Relaxed structures from a DFT study of interstitial H near the interface of SiO2 on the polar faces of 4H-SiC

They can include metastable forms and reference structures, such as a clean host or a free molecule. Learned potentials proposed many of the starting structures, and made any amorphous part.

A periodic cell (C182H17O126Si240, net moment 1 μB), relaxed in HSE06:
565
Lattice="10.6704 11.089 0 -11.524 11.089 0 -0.8096 0.6209 25.9901" pbc="T T T"
C 4.06 4.631 0.507
C 3.631 15.723 0.513
C 3.166 7.625 0.632
C 2.739 18.714 0.638
C 0.967 5.3 0.727
C -4.944 6.863 0.714
C 6.156 6.861 0.707
C -2.826 9.032 0.713
C 8.272 9.032 0.712
C -3.561 12.136 0.745
C 7.536 12.137 0.744
C -6.589 12.722 0.658
C 4.507 12.723 0.658
C 0.542 16.39 0.734
C 1.886 2.381 0.774
C -1.084 3.053 0.803
C -1.914 6.068 0.816
C 0.178 8.289 0.809
C -5.793 9.817 0.793
C 5.305 9.821 0.785
C -8.78 10.562 0.773
C 2.318 10.564 0.766
C -0.674 11.203 0.78
C 10.423 11.204 0.78
C 1.46 13.472 0.773
C -1.51 14.141 0.804
C -4.492 14.979 0.79
C 6.604 14.98 0.791
C -2.34 17.157 0.816
C -0.245 19.38 0.817
Si 2.749 5.847 1.167
Si -7.896 13.986 1.242
Si 3.2 13.987 1.244
Si 2.324 16.941 1.181
Si -6.223 8.087 1.342
Si 4.878 8.089 1.329
Si 1.89 8.822 1.341
Si -4.065 10.327 1.283
Si 7.033 10.328 1.281
Si -5.79 16.219 1.302
Si 5.308 16.219 1.303
Si 0.606 3.58 1.397
Si -2.361 4.321 1.402
Si -0.226 6.585 1.446
Si -3.245 7.322 1.358
Si -1.118 9.5 1.387
Si -7.064 11.044 1.372
Si 4.033 11.044 1.371
Si -10.066 11.751 1.394
Si 1.032 11.752 1.392
Si -4.928 13.265 1.363
Si 6.169 13.266 1.363
Si 0.18 14.669 1.398
Si -2.788 15.41 1.401
Si -0.654 17.674 1.447
Si -3.672 18.411 1.356
Si 1.467 19.908 1.355
Si -1.544 20.59 1.388
Si -1.892 12.455 1.511
Si 9.205 12.455 1.51
C 2.745 5.824 3.107
C 2.323 16.932 3.132
C -3.223 7.32 3.24
C -6.221 8.072 3.224
C 4.894 8.079 3.204
C 1.89 8.82 3.22
C -4.065 10.313 3.199
C 7.035 10.316 3.198
C -7.063 11.036 3.25
C 4.034 11.036 3.248
C -4.931 13.241 3.246
C 6.166 13.241 3.246
C -7.903 13.984 3.169
C 3.193 13.988 3.17
C -5.799 16.202 3.202
C 5.299 16.201 3.203
C -3.647 18.408 3.239
C 1.478 19.894 3.241
C 0.617 3.607 3.273
C -2.362 4.358 3.272
C -0.22 6.573 3.298
C -1.102 9.522 3.267
C -10.056 11.757 3.271
C 1.04 11.761 3.269
C -1.923 12.477 3.343
C 9.174 12.478 3.343
C 0.192 14.699 3.273
C -2.79 15.447 3.272
C -0.648 17.661 3.298
C -1.526 20.611 3.268
Si 2.34 4.122 3.822
Si 4.436 6.352 3.821
Si -4.507 8.572 3.84
Si 6.595 8.574 3.836
Si -6.216 14.478 3.847
Si 4.881 14.477 3.848
Si 1.914 15.215 3.827
Si 4.02 17.43 3.828
Si 0.209 1.895 3.928
Si -0.652 4.846 3.897
Si -3.661 5.595 3.859
Si 1.513 7.077 3.85
Si -1.516 7.804 3.892
Si -7.492 9.307 3.871
Si 3.602 9.296 3.864
Si 0.613 10.03 3.882
Si -2.374 10.751 3.905
Si 8.725 10.752 3.905
Si -5.355 11.518 3.867
Si 5.742 11.518 3.866
Si -8.339 12.267 3.862
Si 2.758 12.268 3.861
Si -0.217 12.986 3.928
Si -3.227 13.723 3.896
Si 7.87 13.723 3.896
Si -1.08 15.934 3.898
Si -4.09 16.685 3.858
Si 1.07 18.161 3.857
Si -1.943 18.893 3.893
Si 0.19 21.115 3.886
H 3.176 7.532 4.656
C 2.342 4.124 5.736
C -3.657 5.596 5.749
C 4.456 6.339 5.742
C -4.51 8.566 5.738
C 6.591 8.567 5.737
C -6.212 14.468 5.747
C 4.884 14.47 5.747
C 1.916 15.215 5.737
C -4.082 16.685 5.749
C 4.025 17.433 5.731
C 0.2 1.897 5.8
C -0.657 4.848 5.774
C 1.486 7.071 5.763
C -1.516 7.808 5.774
C -7.491 9.304 5.763
C 3.607 9.308 5.77
C 0.618 10.031 5.777
C -2.376 10.755 5.784
C 8.723 10.755 5.783
C -5.356 11.505 5.758
C 5.742 11.507 5.757
C -8.341 12.262 5.763
C 2.756 12.264 5.763
C -0.227 12.987 5.8
C -3.229 13.721 5.775
C 7.868 13.721 5.775
C -1.082 15.939 5.774
C 1.066 18.163 5.75
C -1.94 18.896 5.774
C 0.193 21.119 5.779
Si 0.639 3.628 6.382
Si -2.372 4.361 6.375
Si 2.76 5.835 6.397
Si -0.228 6.576 6.376
Si -3.236 7.328 6.363
Si -6.214 8.067 6.372
Si 4.891 8.07 6.382
Si 1.901 8.804 6.401
Si -1.089 9.532 6.401
Si -4.084 10.277 6.398
Si 7.015 10.279 6.398
Si -7.061 11.026 6.393
Si 4.037 11.034 6.395
Si -10.043 11.757 6.406
Si 1.054 11.759 6.405
Si -1.946 12.484 6.388
Si 9.151 12.484 6.388
Si -4.939 13.225 6.38
Si 6.158 13.227 6.379
Si -7.911 13.98 6.389
Si 3.185 13.983 6.389
Si 0.213 14.718 6.383
Si -2.796 15.45 6.375
Si -5.788 16.193 6.366
Si 5.301 16.201 6.362
Si 2.335 16.933 6.384
Si -0.643 17.668 6.372
Si -3.66 18.417 6.363
Si 1.48 19.887 6.391
Si -1.514 20.62 6.401
C -3.237 7.334 8.238
C -5.797 16.201 8.247
C 5.299 16.202 8.243
C -0.638 17.672 8.247
C -3.663 18.423 8.237
C 0.645 3.629 8.259
C -2.367 4.358 8.251
C 2.759 5.841 8.288
C -0.214 6.582 8.25
C -6.211 8.065 8.265
C 4.888 8.066 8.271
C -9.19 8.798 8.28
C 1.906 8.799 8.286
C -1.086 9.536 8.284
C -4.084 10.281 8.288
C 7.014 10.281 8.288
C -7.063 11.022 8.287
C 4.035 11.023 8.29
C -10.045 11.76 8.293
C 1.052 11.76 8.294
C -1.948 12.481 8.258
C 9.149 12.481 8.258
C -4.944 13.216 8.26
C 6.153 13.216 8.26
C -7.911 13.975 8.286
C 3.187 13.976 8.286
C 0.218 14.718 8.259
C -2.793 15.447 8.251
C 2.332 16.932 8.28
C -1.513 20.625 8.283
Si -1.057 3.106 8.849
Si -1.937 6.116 8.826
Si -1.483 14.195 8.849
Si -4.531 14.946 8.837
Si 6.564 14.947 8.835
Si -2.361 17.205 8.824
Si 1.051 5.346 8.914
Si -4.934 6.832 8.888
Si -7.909 7.567 8.916
Si 3.189 7.567 8.919
Si 0.196 8.302 8.904
Si -2.801 9.047 8.903
Si -5.789 9.785 8.922
Si 5.309 9.786 8.925
Si -8.765 10.523 8.916
Si 2.332 10.525 8.919
Si -11.761 11.267 8.908
Si -0.664 11.267 8.908
Si -3.65 12.007 8.916
Si 7.447 12.008 8.916
Si -6.641 12.741 8.941
Si 4.456 12.743 8.942
Si -9.614 13.491 8.925
Si 1.483 13.491 8.925
Si -7.489 15.696 8.921
Si 3.607 15.698 8.917
Si 0.626 16.436 8.911
Si -5.359 17.921 8.891
Si -0.229 19.391 8.901
Si -3.228 20.136 8.903
C -1.044 3.093 10.707
C -1.935 6.121 10.671
C -1.471 14.182 10.707
C -4.541 14.936 10.685
C 6.556 14.937 10.684
C -2.361 17.21 10.67
C 1.051 5.342 10.82
C -4.932 6.831 10.783
C -7.904 7.568 10.819
C 3.193 7.568 10.822
C 0.193 8.295 10.791
C -2.802 9.045 10.796
C -5.788 9.784 10.824
C 5.309 9.785 10.826
C -8.769 10.524 10.802
C 2.328 10.525 10.804
C -11.765 11.275 10.797
C -0.668 11.275 10.798
C -3.646 12.012 10.824
C 7.451 12.012 10.824
C -9.616 13.499 10.829
C 1.481 13.499 10.829
C -7.485 15.698 10.824
C 3.611 15.698 10.822
C 0.625 16.431 10.818
C -5.358 17.919 10.784
C -0.233 19.384 10.789
C -3.229 20.135 10.796
C -6.644 12.739 10.867
C 4.453 12.74 10.868
Si -2.365 4.354 11.089
Si -2.791 15.443 11.089
Si -5.326 5.093 11.386
Si -0.259 6.561 11.396
Si -3.216 7.299 11.386
Si -9.201 8.799 11.416
Si 1.896 8.8 11.418
Si -1.084 9.543 11.394
Si -4.078 10.28 11.438
Si 7.02 10.281 11.439
Si -10.052 11.765 11.406
Si 1.045 11.765 11.407
Si -4.919 13.253 11.449
Si 6.178 13.254 11.449
Si -5.752 16.182 11.387
Si -0.685 17.65 11.394
Si -3.642 18.388 11.386
Si -1.511 20.632 11.393
Si -1.51 1.426 11.452
Si 0.603 3.621 11.456
Si 2.764 5.843 11.453
Si -6.197 8.061 11.462
Si 4.901 8.061 11.463
Si -7.076 10.998 11.479
Si 4.022 10.999 11.481
Si -1.937 12.515 11.452
Si -7.923 13.99 11.5
Si 3.174 13.991 11.499
Si 0.177 14.711 11.455
Si 2.337 16.933 11.451
C -2.358 4.337 12.812
C -2.785 15.427 12.812
C -5.28 5.081 13.264
C -0.286 6.531 13.295
C -3.197 7.268 13.279
C -9.22 8.795 13.289
C 1.877 8.796 13.291
C -1.082 9.557 13.261
C -4.078 10.28 13.325
C 7.019 10.28 13.325
C -10.049 11.766 13.261
C 1.048 11.767 13.262
C -5.706 16.17 13.265
C -0.713 17.62 13.293
C -3.623 18.357 13.279
C -1.508 20.646 13.26
C -1.515 1.452 13.427
C 0.563 3.625 13.407
C 2.784 5.858 13.355
C -6.179 8.055 13.402
C 4.919 8.055 13.403
C -7.078 10.98 13.401
C 4.019 10.98 13.402
C -1.942 12.541 13.427
C -4.904 13.267 13.379
C 6.194 13.267 13.379
C 0.136 14.714 13.406
C 2.357 16.947 13.354
C -7.943 14.01 13.46
C 3.155 14.011 13.46
Si -0.905 4.792 13.841
Si -3.46 5.435 13.787
Si -1.502 7.813 13.841
Si -1.331 15.881 13.84
Si -3.886 16.524 13.787
Si -1.929 18.902 13.841
Si -2.742 2.881 13.87
Si -6.543 6.298 13.917
Si 4.555 6.298 13.918
Si 1.42 7.071 13.892
Si -10.48 10.045 13.879
Si 0.617 10.046 13.88
Si -2.369 10.774 13.925
Si 8.729 10.774 13.925
Si -3.169 13.97 13.87
Si 0.993 18.16 13.89
Si 0.223 1.872 13.989
Si 2.245 4.196 14.039
Si -4.434 8.526 13.956
Si 6.664 8.526 13.956
Si -7.543 9.214 14.03
Si 3.554 9.215 14.031
Si -5.355 11.519 13.963
Si 5.742 11.519 13.963
Si -8.364 12.236 13.959
Si 2.733 12.236 13.959
Si -0.204 12.962 13.989
Si -6.176 14.504 13.957
Si 4.921 14.504 13.957
Si 1.818 15.286 14.038
C -2.379 4.406 15.128
C -2.805 15.495 15.127
H 1.26 7.142 15.339
H 0.833 18.231 15.337
O -6.305 6.161 15.545
O 4.792 6.161 15.546
O -1.559 7.943 15.471
O -10.429 10.213 15.523
O 0.668 10.214 15.524
O -1.985 19.031 15.47
O 0.425 1.655 15.649
O -4.106 8.561 15.585
O 6.993 8.56 15.586
O -7.774 8.938 15.647
O 3.323 8.938 15.648
O -2.363 10.511 15.555
O 8.735 10.511 15.555
O -5.462 11.535 15.579
O 5.636 11.535 15.579
O -8.575 12.115 15.588
O 2.522 12.117 15.588
O -0.002 12.745 15.649
O -6.013 14.719 15.587
O 5.084 14.719 15.586
O 1.988 4.486 15.654
O 1.561 15.575 15.653
Si -2.611 9.001 16.12
Si -3.036 20.09 16.12
H -2.396 4.446 16.213
Si -9.998 11.631 16.214
Si 1.099 11.632 16.214
H -2.822 15.536 16.212
Si -6.343 16.003 16.514
Si 4.755 16.003 16.513
H -0.705 1.766 17.082
Si 2.396 5.136 17.089
O 2.439 6.751 17.084
Si -8.026 8.246 17.107
Si 3.071 8.247 17.108
Si -5.31 11.84 17.143
Si 5.787 11.841 17.143
H -1.132 12.855 17.084
Si 1.969 16.225 17.089
O 2.012 17.839 17.083
O -4.079 12.864 17.325
O 7.018 12.865 17.325
O -7.65 15.66 17.397
O 3.448 15.66 17.397
O -4.833 5.277 17.648
O -5.26 16.366 17.649
O -2.349 8.944 17.687
O -6.643 12.553 17.74
O 4.454 12.554 17.739
O -2.774 20.032 17.687
O -6.571 8.19 17.793
O 4.526 8.191 17.794
O -9.878 11.49 17.814
O 1.219 11.492 17.814
O -1.084 1.55 17.942
O -5.038 10.408 17.86
O 6.058 10.409 17.861
O -1.511 12.638 17.944
O -9.024 9.095 18.058
O 2.073 9.096 18.058
O 1.503 4.592 18.323
O 1.077 15.682 18.323
Si -2.921 13.247 18.384
Si 8.176 13.247 18.383
O -2.388 3.78 18.508
O -2.815 14.869 18.508
Si -5.527 9.072 18.637
Si 5.57 9.073 18.638
O -2.156 6.48 18.708
O -2.584 17.569 18.708
Si -2.714 7.987 18.931
Si -9.624 10.318 18.932
Si 1.474 10.319 18.933
Si -3.14 19.076 18.931
O -4.324 8.074 19.038
O -4.75 19.164 19.038
Si -6.979 13.308 19.137
Si 4.118 13.309 19.137
Si -5.228 5.039 19.243
Si -5.655 16.127 19.243
O -8.54 13.697 19.27
O 2.558 13.698 19.271
O -6.051 14.576 19.41
O 5.046 14.576 19.41
Si -2.41 5.073 19.483
Si -2.837 16.162 19.483
Si 1.88 3.714 19.645
Si 1.454 14.804 19.647
H -6.276 5.938 19.714
O 0.066 10.02 19.655
H -6.703 17.026 19.715
O -0.36 21.108 19.655
O -3.351 12.55 19.779
O 7.747 12.55 19.778
O -6.238 9.558 19.988
O 4.859 9.559 19.989
O -3.886 5.23 20.127
O -4.313 16.318 20.128
O 0.525 3.011 20.182
O -8.589 10.658 20.153
O 2.508 10.66 20.153
O 0.099 14.102 20.183
O -2.053 8.595 20.258
O -6.571 12.254 20.28
O 4.527 12.255 20.28
O -2.479 19.683 20.258
O -1.32 4.85 20.646
O -1.747 15.94 20.646
Si -7.042 10.767 20.666
Si 4.055 10.769 20.667
Si -1.009 9.688 20.813
Si -1.435 20.776 20.814
O 2.433 4.658 20.87
O 2.007 15.748 20.872
Si -0.516 3.598 21.288
O -1.852 10.975 21.309
O 9.245 10.974 21.309
Si -2.85 12.253 21.279
Si 8.247 12.252 21.278
Si -0.943 14.688 21.289
O -1.553 2.457 21.734
O -1.98 13.547 21.734
O 1.054 6.694 21.763
O 0.63 17.786 21.765
O -0.242 9.009 22.068
O -0.668 20.099 22.07
Si 1.656 5.243 22.173
O -6.579 10.684 22.217
O 4.517 10.687 22.217
O -4.174 12.026 22.204
O 6.923 12.027 22.203
Si 1.229 16.334 22.175
O 0.414 4.215 22.483
O -0.013 15.306 22.483
Si 0.195 7.632 22.763
Si -0.229 18.723 22.765
Si -5.473 11.529 23.063
Si 5.625 11.531 23.063
O -1.125 6.79 23.222
O -1.547 17.878 23.224
O 2.537 5.491 23.507
O 2.109 16.581 23.51
O -6.299 12.656 23.842
O 4.8 12.66 23.842
O 1.148 7.918 24.045
O 0.721 19.01 24.049
O -2.27 4.462 24.127
O -2.692 15.552 24.13
O -7.399 14.788 24.239
O 3.697 14.791 24.243
O -1.341 2.035 24.34
O -6.024 5.998 24.326
O -7.164 8.189 24.289
O -4.423 8.25 24.305
O 3.935 8.188 24.283
O 2.376 10.119 24.345
O -4.931 10.653 24.295
O 6.168 10.654 24.294
O -1.768 13.124 24.339
O -6.449 17.085 24.318
O -4.848 19.339 24.301
O -8.719 10.119 24.353
O -2.387 10.381 24.36
O -11.098 11.255 24.354
O -0.001 11.256 24.35
O -8.895 12.673 24.385
O 2.204 12.674 24.379
O -2.812 21.47 24.36
Si -1.51 5.877 24.491
Si -1.931 16.966 24.494
Si -7.842 16.261 24.612
Si 3.252 16.264 24.617
Si -5.782 7.518 24.839
Si 5.317 7.516 24.832
Si -8.659 8.565 24.78
Si 2.439 8.565 24.773
Si -3.784 9.678 24.849
Si 7.314 9.678 24.848
Si -7.441 13.292 24.763
Si 3.657 13.294 24.762
Si -9.599 11.326 24.922
Si 1.499 11.328 24.916
Si -1.466 11.632 24.908
Si 9.631 11.633 24.909
Si -2.301 3.124 25.071
Si -2.727 14.213 25.072
O -0.104 5.663 25.309
O -0.524 16.756 25.314
O -2.544 6.765 25.374
O -4.077 13.234 25.36
O 7.02 13.235 25.36
O -2.967 17.855 25.375
H 0.994 3.01 25.67
H -0.66 8.861 25.705
H -6.632 10.449 25.69
H 4.467 10.461 25.683
H 0.567 14.102 25.669
H -5.271 15.587 25.686
H 5.825 15.588 25.687
H -1.074 19.955 25.713
